Relaxed structures from a DFT study of these cases:
- bulk polar (Pca21) Hf0.5Zr0.5O2; ordered alloy, stress-free
- bulk fcc Pd; stress-free
- a shorted capacitor of polar (Pca21) Hf0.5Zr0.5O2 (001) between Pd(111) electrodes; 8 cation planes thick, ordered alloy, fcc Pd strained to fit the film, abrupt single-domain model

They can include metastable forms, forms that only their symmetry keeps from distorting, and reference structures, such as a clean host or a free molecule. Many lattices were held, and may come from another functional. Learned potentials proposed many of the starting structures, and made any amorphous part.

A periodic stack of film and electrode (8 Hf, 32 O, 20 Pd and 8 Zr atoms), relaxed in r2SCAN+rVV10 with its third lattice vector free:
68
Lattice="0.0015 5.0351 0 -5.2453 0 0 -2.3197 -0.2046 31.7632" pbc="T T T"
Hf -0.186 4.869 -0.002
O -1.931 0.919 0.582
O -4.563 1.589 0.605
O -1.253 3.556 1.228
O -3.897 3.986 1.237
Hf -5.086 2.59 2.485
Zr -2.463 4.977 2.49
O -3.32 1.652 3.135
O -0.687 0.886 3.153
O -1.387 3.568 3.735
O -4.032 3.984 3.74
Zr -2.804 2.607 5.026
Hf -5.426 4.929 5.017
O -1.957 0.862 5.644
O -4.585 1.621 5.673
O -1.24 3.56 6.269
O -3.887 3.981 6.269
Hf -5.086 2.61 7.541
Zr -2.464 4.95 7.548
O -0.682 0.884 8.191
O -3.309 1.656 8.165
O -1.382 3.564 8.794
O -4.027 3.988 8.796
Zr -2.808 2.601 10.073
Hf -5.433 4.935 10.063
O -1.977 0.844 10.669
O -4.604 1.641 10.692
O -1.251 3.555 11.325
O -3.897 3.991 11.324
Hf -5.08 2.607 12.575
Zr -2.461 4.953 12.588
O -5.884 0.831 13.146
O -3.269 1.704 13.13
O -1.361 3.536 13.859
O -4.009 4.006 13.858
Hf -5.463 -0.095 15.065
Zr -2.832 2.603 15.086
O -2.074 0.754 15.469
O -4.706 1.745 15.498
O -1.333 3.527 16.419
O -3.985 4.057 16.408
Zr -2.483 -0.017 17.494
Hf -5.085 2.55 17.461
O -5.833 0.727 17.732
O -3.189 1.843 17.688
Pd -4.438 3.85 19.842
Pd -5.812 1.253 19.885
Pd -3.197 1.372 19.899
Pd -1.819 3.795 19.87
Pd -5.752 2.814 22.117
Pd -4.451 0.34 22.167
Pd -1.84 0.327 22.162
Pd -3.135 2.859 22.175
Pd -4.43 1.862 24.419
Pd -1.805 1.854 24.403
Pd -5.756 4.377 24.367
Pd -3.135 4.407 24.408
Pd -7.108 3.405 26.591
Pd -4.484 3.4 26.61
Pd -5.75 0.873 26.674
Pd -3.132 0.905 26.7
Pd -4.584 -0.16 28.888
Pd -7.203 -0.135 28.866
Pd -6.006 2.286 28.865
Pd -3.375 2.295 28.92
O -6.516 3.598 30.504
O -3.898 3.638 30.503
Zr -5.14 2.478 31.731
